Relaxed structures from a DFT study of In on Sn's site in free-standing monolayer 1T-SnSe2

They can include metastable forms and reference structures, such as a clean host or a free molecule. Learned potentials proposed many of the starting structures, and made any amorphous part.

A slab (InSe72Sn35, charge +2, net moment 1 μB), relaxed in r2SCAN+rVV10:
108
Lattice="22.8928 0 0 -11.4464 19.8258 0 0 0 19" pbc="T T F"
Se 20.807 1.269 7.733
Se 16.995 1.186 7.779
Se 9.528 14.131 7.781
Se 11.492 17.409 7.761
Se 2.058 1.185 7.877
Se 15.21 4.452 7.948
Se 19.019 4.48 7.914
Se 5.737 14.327 7.943
Se 13.377 14.268 7.939
Se -7.587 17.617 7.938
Se 3.83 17.632 7.943
Se 7.741 17.687 7.93
Se 5.743 1.101 7.978
Se 9.533 1.104 7.986
Se 13.303 1.114 7.952
Se 0.014 4.435 7.95
Se 3.84 4.434 7.962
Se 7.63 4.404 7.985
Se 11.422 4.412 7.982
Se -1.912 7.728 7.982
Se 1.915 7.723 7.988
Se 5.721 7.704 7.984
Se 9.531 7.691 7.979
Se 13.342 7.71 7.992
Se 17.146 7.733 7.992
Se -3.813 11.014 7.998
Se 0.007 11.019 7.995
Se 3.823 11.019 7.988
Se 7.613 10.966 7.95
Se 11.46 10.961 7.95
Se 15.264 10.999 7.995
Se -5.706 14.308 7.978
Se -1.894 14.317 7.991
Se 1.922 14.324 7.983
Se -3.791 17.617 7.979
Se 0.014 17.627 7.984
In 11.391 19.806 8.639
Sn 18.852 0.165 9.217
Sn 9.565 16.242 9.224
Sn -1.97 3.414 9.435
Sn 15.192 0.013 9.497
Sn 13.318 3.319 9.545
Sn 1.96 3.351 9.505
Sn 17.103 3.38 9.485
Sn 9.534 9.882 9.542
Sn 11.482 13.139 9.493
Sn 7.604 13.151 9.496
Sn -9.461 16.464 9.481
Sn -5.684 16.504 9.549
Sn 5.706 16.514 9.514
Sn -7.576 19.805 9.546
Sn 11.43 0.001 9.564
Sn 5.74 3.304 9.56
Sn 9.529 3.303 9.574
Sn 3.824 6.625 9.565
Sn 7.626 6.601 9.57
Sn 11.432 6.605 9.574
Sn 15.237 6.632 9.575
Sn -3.84 6.667 9.555
Sn -0.002 6.651 9.555
Sn -5.719 9.922 9.586
Sn -1.905 9.932 9.578
Sn 1.908 9.926 9.575
Sn 5.715 9.895 9.564
Sn 13.357 9.893 9.576
Sn -7.594 13.184 9.561
Sn -3.799 13.214 9.573
Sn 0.004 13.219 9.574
Sn 3.809 13.216 9.558
Sn -1.894 16.516 9.568
Sn 1.904 16.517 9.556
Sn -3.792 19.819 9.564
Se 19.085 2.131 10.978
Se 7.718 15.485 11
Se 11.385 15.493 10.994
Se 5.831 18.775 10.999
Se 3.78 2.184 11.111
Se 11.451 2.199 11.145
Se 15.282 2.199 11.077
Se -1.931 5.513 11.113
Se 1.878 5.5 11.133
Se 5.707 5.497 11.146
Se 13.35 5.5 11.147
Se 17.172 5.496 11.13
Se 7.629 8.818 11.142
Se 11.434 8.818 11.146
Se 5.739 12.139 11.129
Se 9.543 12.142 11.076
Se 13.34 12.132 11.136
Se -7.624 15.391 11.121
Se -3.805 15.416 11.149
Se 0.02 15.425 11.15
Se 3.852 15.441 11.127
Se -5.699 18.707 11.136
Se 1.943 18.728 11.129
Se 7.62 2.196 11.151
Se 9.529 5.505 11.153
Se -3.815 8.818 11.163
Se -0.001 8.816 11.155
Se 3.812 8.814 11.156
Se 15.259 8.815 11.167
Se -5.711 12.111 11.162
Se -1.898 12.122 11.16
Se 1.921 12.129 11.152
Se -9.282 18.517 11.212
Se -1.888 18.717 11.152
Se 22.636 0.134 11.255
Se -0.098 2.475 11.267

A slab (InSe72Sn35, net moment 1 μB), relaxed in r2SCAN+rVV10:
108
Lattice="22.8928 0 0 -11.4464 19.8258 0 0 0 19" pbc="T T F"
Se 1.937 1.105 7.887
Se 5.737 1.097 7.909
Se 9.548 1.098 7.918
Se 13.358 1.096 7.929
Se 17.167 1.093 7.942
Se 20.935 1.104 7.909
Se -0.007 4.407 7.884
Se 3.828 4.416 7.896
Se 7.637 4.408 7.911
Se 11.452 4.405 7.918
Se 15.266 4.404 7.926
Se 19.067 4.408 7.916
Se -1.914 7.714 7.91
Se 1.91 7.716 7.904
Se 5.73 7.721 7.91
Se 9.541 7.719 7.918
Se 13.358 7.717 7.923
Se 17.166 7.714 7.919
Se -3.818 11.015 7.925
Se -0.001 11.017 7.923
Se 3.815 11.019 7.925
Se 7.633 11.026 7.929
Se 11.447 11.03 7.936
Se 15.26 11.02 7.927
Se -5.723 14.315 7.926
Se -1.906 14.316 7.928
Se 1.905 14.317 7.933
Se 5.72 14.319 7.939
Se 13.35 14.321 7.943
Se -7.634 17.608 7.914
Se -3.81 17.617 7.918
Se 0.002 17.617 7.929
Se 3.813 17.617 7.937
Se 7.626 17.611 7.946
Se 11.435 17.558 7.927
Se 9.538 14.328 7.956
Sn 1.907 3.278 9.444
In -0.001 0.001 9.502
Sn 3.797 0.006 9.472
Sn 7.629 0.003 9.489
Sn 11.446 0 9.503
Sn 5.722 3.3 9.483
Sn 9.538 3.303 9.49
Sn 13.356 3.301 9.499
Sn 17.175 3.295 9.512
Sn 20.992 3.278 9.472
Sn 0.002 6.593 9.464
Sn 3.82 6.602 9.476
Sn 7.632 6.607 9.489
Sn 11.447 6.609 9.491
Sn 15.263 6.606 9.501
Sn 19.077 6.602 9.49
Sn -5.723 9.913 9.501
Sn -1.908 9.908 9.493
Sn 1.908 9.907 9.493
Sn 5.723 9.913 9.498
Sn 9.538 9.918 9.504
Sn 13.354 9.918 9.507
Sn -7.63 13.224 9.511
Sn -3.817 13.219 9.501
Sn -0.001 13.217 9.51
Sn 3.815 13.218 9.509
Sn 7.626 13.224 9.521
Sn 11.444 13.232 9.535
Sn -9.546 16.547 9.528
Sn -5.729 16.53 9.491
Sn -1.91 16.524 9.505
Sn 1.908 16.522 9.514
Sn 5.724 16.525 9.519
Sn 3.817 19.822 9.515
Sn 7.65 19.819 9.529
Sn 9.539 16.548 9.557
Se 1.909 5.499 11.044
Se 3.82 2.214 11.056
Se 7.633 2.209 11.066
Se 11.444 2.209 11.075
Se 15.256 2.209 11.086
Se 19.08 2.218 11.087
Se 0.012 2.269 11.074
Se -1.902 5.505 11.057
Se 5.726 5.507 11.059
Se 9.541 5.51 11.068
Se 13.352 5.51 11.074
Se 17.17 5.511 11.075
Se -3.813 8.806 11.074
Se 0 8.796 11.063
Se 3.814 8.8 11.068
Se 7.63 8.807 11.072
Se 11.447 8.809 11.077
Se 15.264 8.811 11.077
Se -5.72 12.112 11.083
Se -1.911 12.108 11.078
Se 1.906 12.105 11.08
Se 5.717 12.104 11.087
Se 9.536 12.109 11.094
Se 13.359 12.112 11.09
Se -7.621 15.418 11.085
Se -3.82 15.422 11.077
Se -0.005 15.419 11.085
Se 3.81 15.416 11.091
Se 7.619 15.408 11.104
Se 11.453 15.418 11.116
Se -9.488 18.721 11.093
Se -5.721 18.733 11.061
Se -1.912 18.73 11.076
Se 1.899 18.727 11.087
Se 5.71 18.727 11.093
Se 9.509 18.72 11.115

A slab (InSe72Sn35, net moment 1 μB), relaxed in r2SCAN+rVV10:
108
Lattice="22.8928 0 0 -11.4464 19.8258 0 0 0 19" pbc="T T F"
Se 1.185 1.293 7.682
Se 21.674 1.296 7.684
Se 3.766 4.387 7.846
Se -0.006 4.67 7.841
Se 9.508 1.091 7.87
Se 13.394 1.091 7.878
Se 7.611 4.378 7.853
Se 11.449 4.399 7.865
Se 15.284 4.377 7.863
Se 19.12 4.389 7.858
Se 5.704 7.715 7.881
Se 9.544 7.713 7.887
Se 13.35 7.711 7.889
Se 17.189 7.713 7.886
Se -1.916 7.792 7.911
Se 1.913 7.793 7.908
Se -3.832 11.039 7.915
Se 0.001 11.046 7.93
Se 3.833 11.042 7.918
Se 7.636 11.024 7.935
Se 15.257 11.021 7.931
Se -1.905 14.334 7.927
Se 1.91 14.336 7.932
Se 0.004 17.603 7.907
Se 5.62 1.027 7.968
Se 17.281 1.029 7.985
Se 11.446 11.021 7.951
Se -5.76 14.348 7.952
Se 9.535 14.346 8.033
Se 13.355 14.345 8.027
Se 5.762 14.351 7.964
Se -3.85 17.616 7.956
Se 3.856 17.618 7.968
Se -7.687 17.67 8.075
Se 7.685 17.673 8.09
Se 11.443 17.63 8.171
Sn 5.689 3.299 9.418
Sn 9.531 3.305 9.437
Sn 13.362 3.305 9.443
Sn 17.202 3.301 9.435
Sn -1.805 3.394 9.401
Sn 1.797 3.397 9.39
Sn 3.801 6.63 9.449
Sn 7.622 6.595 9.445
Sn 7.662 -0.001 9.492
Sn 11.449 0 9.456
Sn 15.237 0 9.507
Sn -3.802 6.631 9.457
Sn 11.446 6.597 9.452
Sn 15.271 6.596 9.452
Sn -0.001 6.723 9.517
Sn -5.724 9.912 9.49
Sn 5.724 9.911 9.491
Sn 9.539 9.895 9.501
Sn 13.354 9.896 9.5
Sn -1.922 9.956 9.505
Sn 1.923 9.955 9.505
Sn -3.82 13.222 9.508
Sn 0.001 13.233 9.505
Sn 3.822 13.223 9.515
Sn 15.256 13.197 9.546
Sn -1.901 16.522 9.505
Sn 1.905 16.522 9.512
Sn 7.637 13.197 9.554
Sn 11.446 13.197 9.589
Sn -5.713 16.483 9.569
Sn 5.716 16.486 9.584
Sn 9.557 16.495 9.686
Sn 13.336 16.495 9.677
Sn -7.485 19.697 9.81
Sn 7.493 19.701 9.828
In 11.452 19.738 9.898
Se 3.69 2.234 10.974
Se 7.602 2.207 11.021
Se 11.445 2.214 11.017
Se 15.288 2.209 11.034
Se 19.199 2.24 10.995
Se -1.926 5.526 11.042
Se 1.927 5.524 11.036
Se 5.687 5.478 11.009
Se 9.537 5.485 11.022
Se 13.353 5.487 11.026
Se 17.204 5.484 11.021
Se 0.001 2.337 11.086
Se -3.823 8.812 11.065
Se 3.822 8.808 11.062
Se 7.621 8.784 11.055
Se 11.446 8.772 11.062
Se 15.271 8.788 11.057
Se 0 8.879 11.101
Se -5.723 12.099 11.091
Se -1.902 12.134 11.089
Se 1.902 12.132 11.091
Se 5.723 12.096 11.097
Se 9.521 12.066 11.129
Se 13.374 12.068 11.125
Se -3.789 15.418 11.111
Se -0.001 15.429 11.088
Se 3.79 15.417 11.121
Se -1.892 18.736 11.064
Se 1.892 18.737 11.072
Se -7.595 15.382 11.165
Se 7.598 15.381 11.177
Se -5.575 18.678 11.224
Se 5.579 18.68 11.24
Se 11.449 15.368 11.254
Se -9.444 18.683 11.309
Se 9.456 18.687 11.318

A slab (InSe72Sn35, charge +1), relaxed in r2SCAN+rVV10:
108
Lattice="22.8928 0 0 -11.4464 19.8258 0 0 0 19" pbc="T T F"
Se 1.189 1.292 7.679
Se 21.681 1.295 7.679
Se 3.771 4.378 7.844
Se -0.003 4.671 7.831
Se 9.516 1.09 7.873
Se 13.381 1.091 7.876
Se 7.611 4.386 7.856
Se 11.448 4.4 7.864
Se 15.284 4.387 7.863
Se 19.118 4.381 7.851
Se 5.716 7.709 7.875
Se 9.538 7.713 7.889
Se 13.357 7.713 7.893
Se 17.176 7.709 7.881
Se -1.917 7.79 7.891
Se 1.914 7.789 7.888
Se 0 11.043 7.906
Se 7.64 11.024 7.935
Se 15.253 11.024 7.938
Se -3.836 11.052 7.906
Se 3.836 11.052 7.903
Se -1.92 14.334 7.915
Se 1.921 14.334 7.915
Se 0.001 17.616 7.898
Se 5.603 1.02 7.991
Se 17.295 1.023 7.996
Se 11.447 11.037 7.963
Se -5.76 14.35 7.958
Se 9.548 14.346 8.046
Se 13.346 14.346 8.046
Se 5.761 14.351 7.958
Se -3.857 17.617 7.96
Se 3.858 17.619 7.963
Se -7.69 17.7 8.104
Se 7.689 17.7 8.106
Se 11.445 17.625 8.187
Sn 11.448 0 9.45
Sn 5.692 3.302 9.424
Sn 9.532 3.307 9.437
Sn 13.362 3.307 9.44
Sn 17.201 3.303 9.433
Sn -1.802 3.393 9.391
Sn 1.797 3.394 9.386
Sn -3.801 6.631 9.445
Sn 3.801 6.63 9.438
Sn 7.623 6.598 9.443
Sn 7.665 -0.001 9.502
Sn 15.231 -0.001 9.506
Sn 11.447 6.599 9.454
Sn 15.27 6.599 9.45
Sn -0.001 6.721 9.495
Sn -5.724 9.911 9.487
Sn 5.725 9.911 9.482
Sn 9.539 9.896 9.506
Sn 13.354 9.897 9.509
Sn -1.923 9.953 9.483
Sn 1.923 9.953 9.481
Sn -3.82 13.22 9.501
Sn 0.001 13.229 9.483
Sn 3.822 13.22 9.499
Sn -1.901 16.52 9.496
Sn 1.903 16.52 9.497
Sn 7.637 13.196 9.557
Sn 11.446 13.198 9.606
Sn 15.256 13.196 9.559
Sn -5.71 16.482 9.581
Sn 5.712 16.482 9.583
Sn 9.557 16.496 9.7
Sn 13.335 16.497 9.699
Sn -7.468 19.691 9.849
Sn 7.473 19.694 9.852
In 11.449 19.749 9.897
Se 3.69 2.222 10.981
Se 7.605 2.211 11.027
Se 11.446 2.202 11.012
Se 15.287 2.21 11.033
Se 19.201 2.224 10.99
Se -1.921 5.529 11.028
Se 1.924 5.529 11.025
Se 5.697 5.486 11.006
Se 9.528 5.488 11.021
Se 13.363 5.489 11.025
Se 17.195 5.488 11.015
Se 3.818 8.813 11.047
Se 0 2.348 11.087
Se -3.817 8.814 11.053
Se 7.617 8.777 11.053
Se 11.446 8.772 11.068
Se 15.275 8.779 11.058
Se 0.001 8.862 11.075
Se -5.709 12.1 11.091
Se -1.904 12.13 11.071
Se 1.906 12.13 11.07
Se 5.709 12.098 11.089
Se 9.527 12.068 11.137
Se 13.366 12.07 11.138
Se -3.783 15.401 11.107
Se 0.001 15.425 11.072
Se 3.785 15.4 11.107
Se -1.877 18.735 11.061
Se 1.879 18.735 11.063
Se -7.592 15.386 11.18
Se 7.594 15.384 11.181
Se -5.563 18.671 11.25
Se 11.447 15.359 11.27
Se -9.441 18.695 11.321
Se 5.567 18.671 11.252
Se 9.445 18.697 11.321

A slab (InSe72Sn35, charge +1), relaxed in r2SCAN+rVV10:
108
Lattice="22.8928 0 0 -11.4464 19.8258 0 0 0 19" pbc="T T F"
Se 2.24 0.338 7.672
Se -8.05 18.053 7.67
Se 20.988 1.116 7.838
Se 13.365 14.337 7.846
Se 11.25 17.468 7.803
Se 17.162 1.095 7.903
Se 15.255 4.397 7.912
Se 19.095 4.414 7.885
Se -1.886 7.713 7.915
Se 13.343 7.703 7.906
Se 17.174 7.713 7.886
Se -3.807 11.041 7.913
Se 7.597 10.966 7.948
Se 11.434 11.008 7.897
Se 15.273 11.029 7.872
Se 5.689 14.295 7.942
Se 9.471 14.262 7.908
Se 3.765 17.612 7.94
Se 7.557 17.588 7.887
Se 13.331 1.094 7.97
Se 0.119 4.388 8.012
Se 11.418 4.386 7.988
Se 5.702 7.649 8.019
Se 1.934 7.681 8.029
Se 9.519 7.687 7.969
Se 0.012 11.019 7.968
Se 3.803 10.991 7.982
Se 1.885 14.316 7.98
Se -5.694 14.442 8
Se -1.916 14.354 8.024
Se -0.051 17.632 8.018
Se 9.509 1.089 8.082
Se 7.6 4.372 8.082
Se -3.898 17.632 8.149
Se 5.726 1.077 8.22
Se 3.766 4.289 8.166
Sn 20.999 3.261 9.44
Sn 15.244 13.232 9.435
Sn 13.219 16.564 9.355
In 11.391 19.69 9.368
Sn 7.651 19.805 9.446
Sn 15.275 -0.002 9.512
Sn 13.375 3.308 9.53
Sn 17.19 3.295 9.472
Sn -0.036 6.644 9.549
Sn 11.459 6.615 9.528
Sn 15.267 6.607 9.468
Sn 19.073 6.597 9.468
Sn -1.911 9.912 9.504
Sn 9.54 9.915 9.516
Sn 13.355 9.92 9.459
Sn 17.161 9.91 9.46
Sn -3.798 13.178 9.546
Sn 3.814 13.214 9.544
Sn 7.609 13.191 9.513
Sn 11.421 13.222 9.452
Sn 5.701 16.519 9.504
Sn 9.461 16.493 9.489
Sn 11.473 0.009 9.604
Sn 9.563 3.313 9.638
Sn 7.649 6.616 9.603
Sn 1.907 9.921 9.572
Sn 5.723 9.911 9.561
Sn 0.011 13.209 9.57
Sn -1.859 16.517 9.648
Sn 1.916 16.521 9.557
Sn 7.674 0.017 9.741
Sn 5.759 3.316 9.743
Sn 3.832 6.646 9.653
Sn 3.852 0.047 9.845
Sn -5.537 16.417 9.842
Sn 1.89 3.536 9.881
Se 0.049 2.103 10.993
Se 19.107 2.189 11.037
Se 17.177 5.505 11.046
Se -3.828 8.808 11.048
Se 15.264 8.823 11.039
Se 13.355 12.141 11.022
Se 11.456 15.411 11.029
Se -7.711 15.501 10.981
Se 9.492 18.691 11.043
Se 15.293 2.209 11.081
Se -1.914 5.476 11.058
Se 13.38 5.523 11.087
Se -0.029 8.828 11.124
Se 7.643 8.828 11.137
Se 11.468 8.832 11.077
Se -5.752 12.128 11.052
Se -1.91 12.087 11.122
Se 1.911 12.116 11.144
Se 5.723 12.114 11.122
Se 9.549 12.115 11.077
Se 3.824 15.417 11.117
Se 7.608 15.394 11.084
Se -9.579 18.655 11.071
Se 1.934 18.722 11.135
Se 5.729 18.729 11.062
Se 11.49 2.213 11.169
Se 5.727 5.546 11.239
Se 9.568 5.533 11.168
Se 3.823 8.85 11.178
Se 0.039 15.404 11.174
Se -1.863 18.705 11.239
Se 3.79 2.238 11.33
Se 7.677 2.225 11.3
Se 1.882 5.67 11.31
Se -3.712 15.324 11.295
Se -5.71 18.678 11.306

A slab (InSe72Sn35, charge +1), relaxed in r2SCAN+rVV10:
108
Lattice="22.8928 0 0 -11.4464 19.8258 0 0 0 19" pbc="T T F"
Se 9.528 14.128 7.523
Se 17.059 1.171 7.562
Se 11.439 17.535 7.625
Se -7.585 17.614 7.633
Se 5.722 1.104 7.723
Se 9.533 1.101 7.699
Se 13.324 1.111 7.667
Se 7.604 4.393 7.729
Se 11.417 4.41 7.689
Se 15.229 4.446 7.664
Se 19.08 4.451 7.687
Se -1.891 7.732 7.707
Se 5.695 7.682 7.743
Se 9.512 7.687 7.702
Se 13.332 7.712 7.685
Se 17.152 7.734 7.676
Se -3.797 11.023 7.685
Se 0.025 11.018 7.722
Se 3.822 11.006 7.738
Se 7.601 10.958 7.69
Se 11.449 10.968 7.667
Se 15.262 11.006 7.677
Se -5.691 14.312 7.664
Se -1.871 14.319 7.696
Se 1.94 14.324 7.713
Se 5.742 14.32 7.69
Se 13.37 14.281 7.651
Se -3.779 17.62 7.682
Se 0.034 17.626 7.699
Se 3.848 17.638 7.687
Se 7.716 17.685 7.707
Se 1.892 1.131 7.779
Se 20.989 1.147 7.795
Se 0.002 4.402 7.795
Se 3.799 4.396 7.766
Se 1.908 7.695 7.766
Sn 9.574 16.245 8.967
Sn 18.917 0.198 9.066
Sn 15.231 0.032 9.229
Sn 17.116 3.403 9.242
Sn 7.611 13.149 9.238
Sn -7.59 13.195 9.244
Sn 11.488 13.153 9.222
Sn -9.457 16.475 9.215
Sn -5.692 16.51 9.24
In 11.543 19.65 9.171
Sn 11.448 0.003 9.271
Sn 1.942 3.296 9.341
Sn 5.722 3.283 9.332
Sn 9.525 3.297 9.288
Sn 13.323 3.32 9.251
Sn 20.916 3.39 9.323
Sn -0.023 6.631 9.335
Sn 3.803 6.595 9.347
Sn 7.615 6.59 9.307
Sn 11.429 6.604 9.277
Sn 15.235 6.645 9.264
Sn -3.84 6.672 9.261
Sn -5.716 9.932 9.259
Sn -1.904 9.93 9.285
Sn 1.906 9.917 9.323
Sn 5.71 9.882 9.311
Sn 9.532 9.881 9.265
Sn 13.356 9.903 9.268
Sn -3.794 13.22 9.26
Sn 0.016 13.222 9.292
Sn 3.823 13.219 9.297
Sn -1.884 16.519 9.271
Sn 1.928 16.525 9.283
Sn 5.746 16.533 9.253
Sn -7.592 19.786 9.287
Sn -3.793 19.811 9.279
Se 11.402 15.45 10.741
Se 11.448 2.203 10.849
Se 15.242 2.218 10.806
Se 18.942 2.224 10.817
Se 13.342 5.511 10.841
Se 17.13 5.565 10.843
Se 11.44 8.814 10.849
Se 15.252 8.835 10.846
Se -5.709 12.113 10.839
Se 9.55 12.125 10.804
Se 13.355 12.125 10.834
Se -7.604 15.363 10.814
Se -3.798 15.415 10.837
Se 7.733 15.464 10.751
Se -9.39 18.579 10.82
Se -5.669 18.696 10.846
Se 1.962 18.737 10.846
Se 5.855 18.778 10.776
Se 3.814 2.157 10.911
Se 7.638 2.183 10.88
Se 1.855 5.483 10.938
Se 5.714 5.492 10.906
Se 9.533 5.5 10.868
Se -1.991 5.609 10.888
Se -3.837 8.847 10.852
Se -0.007 8.833 10.896
Se 3.808 8.806 10.912
Se 7.634 8.809 10.875
Se -1.898 12.128 10.86
Se 1.926 12.135 10.884
Se 5.743 12.129 10.87
Se 0.029 15.429 10.862
Se 3.869 15.449 10.857
Se -1.868 18.717 10.856
Se -0.213 2.531 11.208
Se 21.856 0.364 11.477

A slab (InSe72Sn35, charge +2, net moment 1 μB), relaxed in HSE06:
108
Lattice="22.9362 0 0 -11.4681 19.8634 0 0 0 19" pbc="T T F"
Se 20.856 1.272 7.735
Se 17.014 1.196 7.752
Se 9.549 14.144 7.774
Se 11.52 17.449 7.783
Se 13.32 1.116 7.95
Se 2.07 1.192 7.906
Se 15.234 4.465 7.939
Se 19.058 4.489 7.908
Se 5.747 14.352 7.946
Se 3.834 17.662 7.94
Se 7.764 17.721 7.928
Se 5.753 1.101 8.01
Se 9.545 1.105 8.003
Se 0.019 4.442 7.966
Se 3.852 4.443 7.984
Se 7.643 4.411 8.004
Se 11.439 4.421 7.987
Se -1.911 7.746 7.989
Se 1.922 7.739 8.003
Se 5.733 7.719 8
Se 9.547 7.705 7.989
Se 13.365 7.727 7.995
Se 17.179 7.753 7.992
Se -3.818 11.04 8.012
Se 0.009 11.043 8.012
Se 3.831 11.039 8.002
Se 7.627 10.983 7.958
Se 11.483 10.98 7.958
Se 15.293 11.026 8.008
Se -5.715 14.339 8.004
Se -1.897 14.346 8.014
Se 1.924 14.35 7.996
Se 13.404 14.301 7.96
Se -7.6 17.651 7.972
Se -3.8 17.651 8.007
Se 0.01 17.659 7.998
In 11.417 19.85 8.655
Sn 18.871 0.175 9.172
Sn 9.584 16.256 9.199
Sn -1.976 3.422 9.425
Sn 15.215 0.012 9.473
Sn 13.343 3.326 9.528
Sn 1.969 3.364 9.514
Sn 17.133 3.391 9.457
Sn -3.847 6.682 9.539
Sn 9.553 9.9 9.537
Sn 7.617 13.173 9.484
Sn 11.508 13.159 9.489
Sn -9.478 16.496 9.498
Sn 5.717 16.546 9.497
Sn 11.451 0.001 9.56
Sn 5.754 3.312 9.573
Sn 9.548 3.311 9.574
Sn 3.834 6.64 9.569
Sn 7.642 6.614 9.572
Sn 11.455 6.618 9.566
Sn 15.265 6.646 9.558
Sn -0.001 6.666 9.552
Sn -5.728 9.942 9.58
Sn 1.913 9.946 9.576
Sn 5.727 9.914 9.564
Sn 13.384 9.911 9.571
Sn -1.907 9.952 9.576
Sn -7.606 13.209 9.567
Sn -3.805 13.24 9.581
Sn 0.005 13.245 9.579
Sn 3.817 13.241 9.554
Sn -5.693 16.535 9.568
Sn -1.897 16.547 9.577
Sn 1.907 16.549 9.551
Sn -7.587 19.843 9.57
Sn -3.798 19.856 9.578
Se 19.115 2.13 10.933
Se 15.316 2.203 11.035
Se 7.734 15.514 10.965
Se 11.396 15.516 10.974
Se 5.839 18.818 10.952
Se 3.791 2.196 11.11
Se 7.642 2.204 11.146
Se 11.48 2.206 11.123
Se -1.941 5.525 11.086
Se 1.884 5.518 11.121
Se 5.722 5.513 11.137
Se 9.552 5.517 11.136
Se 13.379 5.509 11.117
Se 17.203 5.503 11.093
Se -3.823 8.831 11.14
Se -0.002 8.833 11.14
Se 3.822 8.835 11.143
Se 7.647 8.838 11.126
Se 11.457 8.833 11.125
Se 15.289 8.828 11.143
Se 13.365 12.149 11.121
Se 1.928 12.153 11.139
Se 5.752 12.164 11.109
Se 9.561 12.168 11.052
Se -7.637 15.413 11.12
Se -3.809 15.443 11.147
Se 0.025 15.455 11.139
Se 3.863 15.474 11.102
Se -5.702 18.743 11.14
Se -1.885 18.755 11.145
Se 1.951 18.766 11.103
Se -5.721 12.129 11.151
Se -1.9 12.142 11.15
Se -9.295 18.553 11.218
Se 22.697 0.173 11.265
Se -0.097 2.501 11.256

A slab (InSe72Sn35, charge +1), relaxed in HSE06:
108
Lattice="22.9362 0 0 -11.4681 19.8634 0 0 0 19" pbc="T T F"
Se 1.184 1.313 7.678
Se 21.734 1.32 7.672
Se -0.002 4.69 7.827
Se 9.538 1.078 7.927
Se 13.398 1.079 7.924
Se 3.785 4.384 7.859
Se 7.629 4.387 7.883
Se 11.467 4.4 7.89
Se 15.307 4.388 7.881
Se 19.149 4.387 7.859
Se 5.729 7.728 7.897
Se 9.555 7.729 7.909
Se 13.381 7.729 7.909
Se 17.206 7.729 7.896
Se -1.922 7.814 7.907
Se 1.922 7.814 7.908
Se -3.842 11.081 7.949
Se 5.631 1.004 8.042
Se 17.308 1.006 8.037
Se 0 11.073 7.956
Se 3.842 11.08 7.95
Se 7.652 11.051 7.971
Se 11.468 11.061 7.992
Se 15.284 11.052 7.971
Se -5.764 14.379 8.019
Se -1.921 14.362 7.989
Se 1.921 14.362 7.988
Se 5.765 14.377 8.018
Se -3.859 17.643 8.034
Se 0 17.64 7.974
Se 3.859 17.642 8.031
Se 9.563 14.374 8.092
Se 13.374 14.375 8.093
Se 11.469 17.649 8.223
Se -7.692 17.733 8.165
Se 7.692 17.732 8.16
Sn 5.704 3.303 9.436
Sn 17.232 3.304 9.433
Sn -1.8 3.404 9.373
Sn 1.794 3.407 9.369
Sn -3.81 6.642 9.437
Sn 3.809 6.642 9.438
Sn 7.638 6.608 9.449
Sn 15.298 6.609 9.447
Sn 9.551 3.31 9.457
Sn 13.386 3.311 9.455
Sn 11.468 6.61 9.455
Sn -0.001 6.733 9.49
Sn 5.737 9.928 9.502
Sn 9.557 9.913 9.518
Sn 13.379 9.914 9.518
Sn 17.2 9.928 9.502
Sn -1.927 9.969 9.505
Sn 1.927 9.968 9.506
Sn -3.828 13.24 9.549
Sn 0.001 13.249 9.539
Sn 3.828 13.24 9.549
Sn -3.782 19.86 9.549
Sn 0.001 19.86 9.498
Sn 3.784 19.86 9.544
Sn 7.652 13.22 9.591
Sn 11.468 13.22 9.631
Sn 15.284 13.22 9.592
Sn -5.717 16.507 9.636
Sn -1.903 16.546 9.562
Sn 1.905 16.546 9.561
Sn 5.719 16.508 9.633
Sn 9.576 16.528 9.732
Sn 13.359 16.527 9.735
Sn -7.463 19.717 9.899
Sn 7.466 19.72 9.892
In 11.471 19.797 9.895
Se 3.687 2.224 10.966
Se 7.619 2.221 11.04
Se 11.469 2.214 11.026
Se 15.318 2.221 11.037
Se 19.246 2.225 10.967
Se -1.927 5.536 11.004
Se 1.926 5.536 11.003
Se 5.705 5.494 10.995
Se 9.546 5.502 11.014
Se 13.39 5.502 11.013
Se 17.229 5.495 10.994
Se -3.829 8.819 11.048
Se 3.828 8.819 11.049
Se 7.635 8.787 11.05
Se 15.301 8.787 11.049
Se 0 2.365 11.064
Se 11.468 8.784 11.059
Se 0 8.863 11.075
Se -5.726 12.112 11.109
Se -1.911 12.137 11.1
Se 1.911 12.137 11.101
Se 5.726 12.112 11.109
Se 9.547 12.084 11.145
Se 13.388 12.084 11.145
Se 0.001 15.446 11.122
Se 3.795 15.421 11.15
Se -1.88 18.772 11.103
Se 1.883 18.772 11.101
Se -7.613 15.413 11.207
Se -3.793 15.42 11.152
Se 7.613 15.414 11.205
Se 11.467 15.384 11.285
Se -9.466 18.737 11.328
Se -5.566 18.702 11.296
Se 5.569 18.703 11.289
Se 9.466 18.74 11.323
